Relaxed structures: PbTiO3/CaHfO3 on SrZr0.25Ti0.75O3(001)

Each layer is strained to the substrate's lattice, and an alloy is one ordered cell. In a superlattice, the layers' middles were held while the interfaces relaxed.

Bulk CaHfO3, strained in its (001) plane, started from a⁻a⁻c⁺ tilts (CaHfO3), relaxed in r2SCAN:
{"group": "Pnma", "cell": {"a": 5.596, "b": 8.012, "c": 5.596}, "sites": [["Ca", "4c", 0.0455, 0.75, 0.4898], ["Hf", "4a", 0, 0, 0], ["O", "4c", 0.0366, 0.25, 0.1017], ["O", "8d", 0.1982, 0.0544, 0.6978]]}

Bulk CaHfO3, strained in its (001) plane, started from a⁻a⁻c⁻ tilts (CaHfO3), relaxed in r2SCAN:
{"group": "C2/c", "cell": {"a": 9.846, "b": 5.596, "c": 5.596, "beta": 124.48}, "sites": [["Ca", "4e", 0, 0.242, 0.75], ["Hf", "4d", 0.25, 0.25, 0.5], ["O", "4e", 0, 0.1696, 0.25], ["O", "8f", 0.2117, 0.4388, 0.773]]}

A superlattice of the two layers (11 Ca, 11 Hf, 72 O, 13 Pb and 13 Ti atoms), relaxed in r2SCAN:
120
Lattice="5.596 0 0 0 5.596 0 0 0 47.4718" pbc="T T T"
Hf 0.002 5.538 0.092
Ti 2.736 2.735 0.156
O 3.965 1.286 0.415
O 4.336 4.005 0.431
Ca 5.541 2.566 1.957
O 2.299 2.947 2.007
Ca 2.817 5.34 1.958
O 0.514 0.197 2.054
O 3.865 1.063 3.596
O 4.51 3.867 3.594
Hf 2.813 2.784 4.035
Hf 5.571 5.592 4.04
O 1.677 4.459 4.438
O 1.113 1.666 4.465
Ca 2.727 0.249 6.003
O 3.378 2.583 6.016
Ca 0.064 3.05 6.011
O 5.01 5.379 6.024
O 1.107 1.689 7.576
O 1.691 4.487 7.576
Hf 0 0 8.012
Hf 2.798 2.798 8.012
O 3.905 1.109 8.447
O 4.489 3.907 8.447
O 0.569 0.205 10.015
Ca 5.539 2.543 10.015
O 2.229 3.003 10.015
Ca 2.855 5.341 10.015
O 3.905 1.109 11.582
O 4.489 3.907 11.582
Hf 0 0 12.018
Hf 2.798 2.798 12.018
O 1.107 1.689 12.453
O 1.691 4.487 12.453
Ca 2.741 0.255 14.02
O 3.367 2.593 14.02
Ca 0.057 3.053 14.02
O 5.027 5.391 14.02
O 1.109 1.681 15.556
O 1.68 4.484 15.592
Hf 5.586 0.011 16.014
Hf 2.791 2.795 16.013
O 3.892 1.107 16.448
O 4.478 3.914 16.468
O 0.551 0.25 18.008
O 2.219 2.961 18.008
Ca 2.839 5.329 18.035
Ca 5.507 2.571 18.06
O 3.915 1.162 19.599
O 4.442 3.964 19.622
Hf 0.006 0.007 19.983
Hf 2.733 2.774 19.997
O 1.763 4.591 20.176
O 0.984 1.816 20.44
O 3.169 2.908 22.067
O 5.426 5.389 22.07
Pb 2.723 5.56 22.096
Ca 5.519 2.882 22.264
O 1.42 1.478 23.776
O 1.498 4.224 23.865
Ti 5.48 0.003 23.977
O 4.298 1.436 24.034
Ti 2.717 2.79 23.955
O 4.304 4.184 24.172
O 2.808 2.763 25.945
O 0.227 0.047 25.954
Pb 5.376 2.781 25.963
Pb 2.611 5.55 25.99
O 4.288 4.188 27.815
O 4.281 1.415 27.852
Ti 2.686 2.779 27.903
Ti 5.484 5.594 27.896
O 1.486 1.388 28.006
O 1.503 4.224 27.958
O 2.976 2.816 29.864
Pb 5.46 2.79 29.873
Pb 2.632 5.576 29.884
O 5.571 5.585 29.86
O 1.398 1.4 31.72
O 1.4 4.198 31.72
Ti 0 0 31.817
Ti 2.798 2.798 31.817
O 4.196 1.398 31.914
O 4.198 4.196 31.914
O 0.131 0 33.774
Pb 2.807 0 33.774
O 2.667 2.798 33.774
Pb 5.587 2.798 33.774
O 4.196 1.398 35.634
O 4.198 4.196 35.634
Ti 0 0 35.73
Ti 2.798 2.798 35.73
O 1.398 1.4 35.827
O 1.4 4.198 35.827
Pb 2.789 0 37.687
O 5.465 0 37.687
Pb 0.009 2.798 37.687
O 2.929 2.798 37.687
O 1.383 1.483 39.546
O 1.416 4.283 39.545
Ti 5.591 5.493 39.63
O 4.205 1.464 39.723
Ti 2.807 2.692 39.651
O 4.196 4.264 39.722
O 0.133 0.117 41.597
Pb 0.027 2.58 41.583
O 2.673 2.922 41.598
Pb 2.782 5.364 41.586
O 4.225 1.499 43.444
O 4.188 4.291 43.453
Ti 5.58 5.49 43.539
Ti 2.821 2.682 43.602
O 1.386 1.51 43.654
O 1.42 4.306 43.666
O 5.428 0.135 45.49
Pb 0.007 2.639 45.45
O 2.992 2.901 45.535
Pb 2.769 5.393 45.47
O 1.195 1.708 47.36
O 1.682 4.428 47.372
